Relaxed structures from a DFT study of C2H6 adsorbed on Co/Si-terminated CoSi(100)

They can include metastable forms and reference structures, such as a clean host or a free molecule. Learned potentials proposed many of the starting structures, and made any amorphous part.

A slab (C2Co48H6Si48), relaxed in rev-vdW-DF2 with the first 48 atoms held:
104
Lattice="12.4992 0 0 -3.1248 9.3744 0 0 0 25" pbc="T T F"
Co 0 2.219 6
Co 6.25 2.219 6
Co 3.125 5.344 6
Co 9.374 5.344 6
Co 0 8.469 6
Co 6.25 8.469 6
Si 0.983 0 6.055
Si 7.232 0 6.055
Si 4.107 3.125 6.055
Si 10.357 3.125 6.055
Si 0.983 6.25 6.055
Si 7.232 6.25 6.055
Si 4.687 0.58 6.874
Si 10.937 0.58 6.874
Co 2.468 1.562 6.929
Co 8.718 1.562 6.929
Si 1.562 3.704 6.874
Si 7.812 3.704 6.874
Co -0.657 4.687 6.929
Co 5.593 4.687 6.929
Si -1.562 6.829 6.874
Si 4.687 6.829 6.874
Co 2.468 7.812 6.929
Co 8.718 7.812 6.929
Co 4.687 2.468 8.21
Co 10.937 2.468 8.21
Co 1.562 5.593 8.21
Co 7.812 5.593 8.21
Co -1.562 8.718 8.21
Co 4.687 8.718 8.21
Si 0.58 1.562 8.264
Si 6.829 1.562 8.264
Si 3.704 4.687 8.264
Si 9.954 4.687 8.264
Si 0.58 7.812 8.264
Si 6.829 7.812 8.264
Co 5.344 0 9.139
Co 11.594 0 9.139
Si 3.125 0.983 9.084
Si 9.374 0.983 9.084
Co 2.219 3.125 9.139
Co 8.469 3.125 9.139
Si 0 4.107 9.084
Si 6.25 4.107 9.084
Co -0.906 6.25 9.139
Co 5.344 6.25 9.139
Si 3.125 7.232 9.084
Si 9.374 7.232 9.084
Co 0.014 2.216 10.429
Co 6.266 2.215 10.424
Co 3.136 5.339 10.426
Co 9.386 5.342 10.426
Co 0.013 8.471 10.427
Co 6.262 8.465 10.427
Si 0.984 0.001 10.495
Si 4.111 3.123 10.486
Si 10.358 3.122 10.491
Si 0.983 6.248 10.489
Si 7.233 6.248 10.493
Si 4.11 9.372 10.493
Si 4.702 0.569 11.299
Si 10.943 0.569 11.305
Co 2.482 1.547 11.327
Co 8.737 1.536 11.313
Si 1.573 3.694 11.316
Si 7.82 3.694 11.304
Co -0.643 4.664 11.306
Co 5.613 4.66 11.307
Si -1.558 6.822 11.304
Si 4.693 6.818 11.303
Co 2.485 7.784 11.311
Co 8.734 7.787 11.314
Co 4.741 2.487 12.598
Co 10.984 2.492 12.611
Co 1.604 5.614 12.605
Co 7.856 5.614 12.612
Co -1.517 8.739 12.614
Co 4.733 8.735 12.611
Si 0.605 1.542 12.838
Si 6.862 1.544 12.843
Si 3.728 4.661 12.814
Si 9.98 4.673 12.837
Si 0.611 7.789 12.841
Si 6.856 7.79 12.842
Co 8.464 3.073 13.409
Co -0.915 6.2 13.411
Co 5.33 6.191 13.408
Co 2.22 9.32 13.404
Co 8.459 9.323 13.412
Si 3.237 0.928 13.457
Si 9.472 0.947 13.478
Co 2.218 3.059 13.456
Si 0.081 4.08 13.458
Si 6.346 4.069 13.473
Si 3.22 7.19 13.476
Si 9.47 7.197 13.479
H 2.558 3.617 15.231
H 4.587 2.391 16.183
H 2.055 2.226 16.289
C 2.568 3.197 16.278
H 4.508 4.086 16.707
C 4.003 3.111 16.775
H 1.96 3.917 16.847
H 4.033 2.789 17.826

A slab (C2Co48H6Si48), relaxed in rev-vdW-DF2 with the first 48 atoms held:
104
Lattice="12.4992 0 0 -3.1248 9.3744 0 0 0 25" pbc="T T F"
Co 0 2.219 6
Co 6.25 2.219 6
Co 3.125 5.344 6
Co 9.374 5.344 6
Co 0 8.469 6
Co 6.25 8.469 6
Si 0.983 0 6.055
Si 7.232 0 6.055
Si 4.107 3.125 6.055
Si 10.357 3.125 6.055
Si 0.983 6.25 6.055
Si 7.232 6.25 6.055
Si 4.687 0.58 6.874
Si 10.937 0.58 6.874
Co 2.468 1.562 6.929
Co 8.718 1.562 6.929
Si 1.562 3.704 6.874
Si 7.812 3.704 6.874
Co -0.657 4.687 6.929
Co 5.593 4.687 6.929
Si -1.562 6.829 6.874
Si 4.687 6.829 6.874
Co 2.468 7.812 6.929
Co 8.718 7.812 6.929
Co 4.687 2.468 8.21
Co 10.937 2.468 8.21
Co 1.562 5.593 8.21
Co 7.812 5.593 8.21
Co -1.562 8.718 8.21
Co 4.687 8.718 8.21
Si 0.58 1.562 8.264
Si 6.829 1.562 8.264
Si 3.704 4.687 8.264
Si 9.954 4.687 8.264
Si 0.58 7.812 8.264
Si 6.829 7.812 8.264
Co 5.344 0 9.139
Co 11.594 0 9.139
Si 3.125 0.983 9.084
Si 9.374 0.983 9.084
Co 2.219 3.125 9.139
Co 8.469 3.125 9.139
Si 0 4.107 9.084
Si 6.25 4.107 9.084
Co -0.906 6.25 9.139
Co 5.344 6.25 9.139
Si 3.125 7.232 9.084
Si 9.374 7.232 9.084
Co 0.012 2.214 10.426
Co 6.261 2.217 10.426
Co 3.137 5.34 10.427
Co 9.387 5.348 10.428
Co 0.016 8.464 10.423
Co 6.263 8.465 10.428
Si 4.108 3.123 10.493
Si 10.358 3.124 10.488
Si 0.985 6.247 10.493
Si 7.234 6.251 10.496
Si -2.138 9.373 10.487
Si 4.108 9.371 10.491
Si 4.694 0.569 11.304
Si 10.947 0.568 11.315
Co 2.488 1.535 11.307
Co 8.73 1.54 11.303
Si 1.569 3.693 11.303
Si 7.816 3.698 11.304
Co -0.64 4.658 11.311
Co 5.61 4.662 11.314
Si -1.547 6.818 11.3
Si 4.694 6.819 11.305
Co 2.487 7.785 11.313
Co 8.732 7.798 11.331
Co 4.731 2.489 12.611
Co 10.978 2.486 12.604
Co 1.608 5.611 12.61
Co 7.858 5.614 12.614
Co -1.51 8.736 12.6
Co 4.735 8.741 12.611
Si 0.602 1.536 12.813
Si 6.855 1.548 12.835
Si 3.731 4.665 12.841
Si 9.987 4.663 12.842
Si 0.612 7.794 12.841
Si 6.854 7.79 12.838
Si 9.451 0.955 13.449
Co 2.205 3.066 13.408
Co 8.46 3.075 13.411
Co -0.904 6.194 13.405
Co 5.334 6.197 13.413
Co 2.214 9.322 13.409
Si 3.221 0.945 13.475
Si 0.096 4.066 13.476
Si 6.345 4.071 13.479
Si 3.222 7.196 13.477
Si 9.489 7.175 13.46
Co 8.465 9.302 13.465
H 8.305 9.28 15.329
H 0.563 0.582 15.786
H 11.283 2.378 16.002
C 12.058 0.351 16.163
C 11.353 1.567 16.743
H 9.018 8.895 16.88
H 10.331 1.322 17.068
H -0.598 1.951 17.615

A slab (C2Co48H6Si48), relaxed in rev-vdW-DF2 with the first 48 atoms held:
104
Lattice="12.4992 0 0 -3.1248 9.3744 0 0 0 25" pbc="T T F"
Co 0 2.219 6
Co 6.25 2.219 6
Co 3.125 5.344 6
Co 9.374 5.344 6
Co 0 8.469 6
Co 6.25 8.469 6
Si 0.983 0 6.055
Si 7.232 0 6.055
Si 4.107 3.125 6.055
Si 10.357 3.125 6.055
Si 0.983 6.25 6.055
Si 7.232 6.25 6.055
Si 4.687 0.58 6.874
Si 10.937 0.58 6.874
Co 2.468 1.562 6.929
Co 8.718 1.562 6.929
Si 1.562 3.704 6.874
Si 7.812 3.704 6.874
Co -0.657 4.687 6.929
Co 5.593 4.687 6.929
Si -1.562 6.829 6.874
Si 4.687 6.829 6.874
Co 2.468 7.812 6.929
Co 8.718 7.812 6.929
Co 4.687 2.468 8.21
Co 10.937 2.468 8.21
Co 1.562 5.593 8.21
Co 7.812 5.593 8.21
Co -1.562 8.718 8.21
Co 4.687 8.718 8.21
Si 0.58 1.562 8.264
Si 6.829 1.562 8.264
Si 3.704 4.687 8.264
Si 9.954 4.687 8.264
Si 0.58 7.812 8.264
Si 6.829 7.812 8.264
Co 5.344 0 9.139
Co 11.594 0 9.139
Si 3.125 0.983 9.084
Si 9.374 0.983 9.084
Co 2.219 3.125 9.139
Co 8.469 3.125 9.139
Si 0 4.107 9.084
Si 6.25 4.107 9.084
Co -0.906 6.25 9.139
Co 5.344 6.25 9.139
Si 3.125 7.232 9.084
Si 9.374 7.232 9.084
Co 0.016 2.215 10.423
Co 6.263 2.216 10.428
Co 3.136 5.342 10.426
Co 9.386 5.338 10.426
Co 0.013 8.465 10.427
Co 6.263 8.472 10.428
Si 7.234 0.001 10.495
Si 4.108 3.122 10.491
Si 10.361 3.123 10.486
Si 0.983 6.248 10.493
Si 7.233 6.248 10.489
Si -2.139 9.372 10.493
Si 4.694 0.569 11.305
Si 10.954 0.569 11.298
Co 2.487 1.536 11.313
Co 8.731 1.549 11.33
Si 1.57 3.694 11.304
Si 7.823 3.693 11.316
Co -0.637 4.66 11.307
Co 5.606 4.664 11.304
Si -1.556 6.817 11.303
Si 4.692 6.822 11.304
Co 2.485 7.787 11.314
Co 8.735 7.783 11.311
Co 4.735 2.492 12.612
Co 10.991 2.486 12.598
Co 1.607 5.614 12.611
Co 7.854 5.609 12.605
Co -1.516 8.735 12.611
Co 4.733 8.739 12.614
Si 0.613 1.544 12.844
Si 6.853 1.541 12.837
Si 3.731 4.674 12.836
Si 9.978 4.657 12.817
Si 0.606 7.79 12.842
Si 6.862 7.786 12.841
Co 2.215 3.074 13.409
Co -0.919 6.191 13.408
Co 5.335 6.201 13.411
Co 2.21 9.323 13.412
Co 8.471 9.318 13.403
Si 3.222 0.947 13.478
Si 9.49 0.923 13.454
Co 8.466 3.05 13.467
Si 0.097 4.07 13.473
Si 6.327 4.08 13.454
Si 3.22 7.197 13.479
Si 9.47 7.189 13.476
H 8.546 2.805 15.317
H 8.861 4.541 15.802
H 10.977 3.164 16.033
C 8.834 3.505 16.162
C 10.158 3.056 16.759
H 7.991 3.407 16.863
H 10.125 2.002 17.072
H 10.41 3.663 17.642

A slab (C2Co48H6Si48), relaxed in rev-vdW-DF2 with the first 48 atoms held:
104
Lattice="12.4992 0 0 -3.1248 9.3744 0 0 0 25" pbc="T T F"
Co 0 2.219 6
Co 6.25 2.219 6
Co 3.125 5.344 6
Co 9.374 5.344 6
Co 0 8.469 6
Co 6.25 8.469 6
Si 0.983 0 6.055
Si 7.232 0 6.055
Si 4.107 3.125 6.055
Si 10.357 3.125 6.055
Si 0.983 6.25 6.055
Si 7.232 6.25 6.055
Si 4.687 0.58 6.874
Si 10.937 0.58 6.874
Co 2.468 1.562 6.929
Co 8.718 1.562 6.929
Si 1.562 3.704 6.874
Si 7.812 3.704 6.874
Co -0.657 4.687 6.929
Co 5.593 4.687 6.929
Si -1.562 6.829 6.874
Si 4.687 6.829 6.874
Co 2.468 7.812 6.929
Co 8.718 7.812 6.929
Co 4.687 2.468 8.21
Co 10.937 2.468 8.21
Co 1.562 5.593 8.21
Co 7.812 5.593 8.21
Co -1.562 8.718 8.21
Co 4.687 8.718 8.21
Si 0.58 1.562 8.264
Si 6.829 1.562 8.264
Si 3.704 4.687 8.264
Si 9.954 4.687 8.264
Si 0.58 7.812 8.264
Si 6.829 7.812 8.264
Co 5.344 0 9.139
Co 11.594 0 9.139
Si 3.125 0.983 9.084
Si 9.374 0.983 9.084
Co 2.219 3.125 9.139
Co 8.469 3.125 9.139
Si 0 4.107 9.084
Si 6.25 4.107 9.084
Co -0.906 6.25 9.139
Co 5.344 6.25 9.139
Si 3.125 7.232 9.084
Si 9.374 7.232 9.084
Co 0.012 2.216 10.426
Co 6.262 2.223 10.428
Co 3.138 5.34 10.428
Co 9.39 5.34 10.423
Co 0.011 8.466 10.426
Co 6.261 8.463 10.426
Si 7.233 -0.001 10.488
Si 4.109 3.126 10.496
Si 10.36 3.122 10.493
Si 0.983 6.246 10.491
Si 7.236 6.248 10.487
Si -2.142 9.373 10.493
Si 4.692 0.573 11.304
Si 10.943 0.568 11.303
Co 2.485 1.537 11.314
Co 8.735 1.533 11.311
Si 1.569 3.694 11.305
Si 7.828 3.693 11.299
Co -0.637 4.66 11.313
Co 5.607 4.673 11.331
Si -1.556 6.819 11.304
Si 4.698 6.818 11.316
Co 2.48 7.789 11.303
Co 8.737 7.784 11.308
Co 4.733 2.489 12.615
Co 10.983 2.486 12.61
Co 1.61 5.617 12.611
Co 7.865 5.611 12.6
Co -1.519 8.738 12.611
Co 4.728 8.735 12.604
Si 0.606 1.54 12.842
Si 6.862 1.538 12.843
Si 3.729 4.664 12.838
Si 9.987 4.669 12.842
Si 0.605 7.798 12.836
Si 6.851 7.785 12.815
Co 2.209 3.073 13.412
Co 8.471 3.069 13.404
Co -0.911 6.198 13.409
Si 3.201 7.205 13.45
Co 2.209 9.325 13.411
Co 8.454 9.316 13.409
Si 3.22 0.946 13.479
Si 9.471 0.941 13.476
Si 6.364 4.049 13.459
Si 0.097 4.071 13.477
Co 5.341 6.175 13.465
Si 9.47 7.195 13.475
H 5.17 6.146 15.325
H 6.807 6.798 15.804
H 5.047 8.617 16.009
C 5.795 6.58 16.167
C 5.099 7.801 16.745
H 5.86 5.745 16.881
H 4.071 7.568 17.059
H 5.643 8.176 17.625

A slab (C2Co48H6Si48), relaxed in rev-vdW-DF2 with the first 48 atoms held:
104
Lattice="12.4992 0 0 -3.1248 9.3744 0 0 0 25" pbc="T T F"
Co 0 2.219 6
Co 6.25 2.219 6
Co 3.125 5.344 6
Co 9.374 5.344 6
Co 0 8.469 6
Co 6.25 8.469 6
Si 0.983 0 6.055
Si 7.232 0 6.055
Si 4.107 3.125 6.055
Si 10.357 3.125 6.055
Si 0.983 6.25 6.055
Si 7.232 6.25 6.055
Si 4.687 0.58 6.874
Si 10.937 0.58 6.874
Co 2.468 1.562 6.929
Co 8.718 1.562 6.929
Si 1.562 3.704 6.874
Si 7.812 3.704 6.874
Co -0.657 4.687 6.929
Co 5.593 4.687 6.929
Si -1.562 6.829 6.874
Si 4.687 6.829 6.874
Co 2.468 7.812 6.929
Co 8.718 7.812 6.929
Co 4.687 2.468 8.21
Co 10.937 2.468 8.21
Co 1.562 5.593 8.21
Co 7.812 5.593 8.21
Co -1.562 8.718 8.21
Co 4.687 8.718 8.21
Si 0.58 1.562 8.264
Si 6.829 1.562 8.264
Si 3.704 4.687 8.264
Si 9.954 4.687 8.264
Si 0.58 7.812 8.264
Si 6.829 7.812 8.264
Co 5.344 0 9.139
Co 11.594 0 9.139
Si 3.125 0.983 9.084
Si 9.374 0.983 9.084
Co 2.219 3.125 9.139
Co 8.469 3.125 9.139
Si 0 4.107 9.084
Si 6.25 4.107 9.084
Co -0.906 6.25 9.139
Co 5.344 6.25 9.139
Si 3.125 7.232 9.084
Si 9.374 7.232 9.084
Co 0.015 2.215 10.424
Co 6.263 2.216 10.428
Co 3.136 5.342 10.426
Co 9.386 5.339 10.426
Co 0.012 8.466 10.427
Co 6.262 8.47 10.427
Si 7.233 0 10.494
Si 4.108 3.122 10.491
Si 10.36 3.124 10.488
Si 0.983 6.248 10.493
Si 7.233 6.248 10.49
Si -2.14 9.372 10.493
Si 4.694 0.569 11.305
Si 10.952 0.569 11.299
Co 2.487 1.536 11.313
Co 8.734 1.544 11.323
Si 1.569 3.694 11.304
Si 7.823 3.695 11.312
Co -0.638 4.66 11.31
Co 5.606 4.664 11.304
Si -1.556 6.817 11.304
Si 4.691 6.822 11.305
Co 2.485 7.787 11.314
Co 8.735 7.783 11.312
Co 4.733 2.492 12.61
Co 10.99 2.487 12.602
Co 1.607 5.614 12.611
Co 7.855 5.612 12.608
Co -1.516 8.736 12.611
Co 4.733 8.739 12.613
Si 0.612 1.544 12.842
Si 6.853 1.542 12.832
Si 3.731 4.673 12.836
Si 9.979 4.661 12.829
Si 0.608 7.792 12.842
Si 6.861 7.787 12.84
Co 2.214 3.073 13.409
Co 8.466 3.056 13.443
Co -0.917 6.193 13.408
Co 5.334 6.2 13.411
Co 2.211 9.324 13.413
Co 8.47 9.319 13.403
Si 3.223 0.947 13.479
Si 9.487 0.926 13.455
Si 0.097 4.07 13.476
Si 6.33 4.078 13.454
Si 3.221 7.198 13.48
Si 9.472 7.191 13.476
H 8.531 3.399 15.314
H 7.352 1.269 16.208
H 9.592 2.439 16.398
C 8.655 3.01 16.364
H 6.512 2.764 16.672
C 7.446 2.194 16.797
H 8.779 3.927 16.96
H 7.527 1.912 17.857
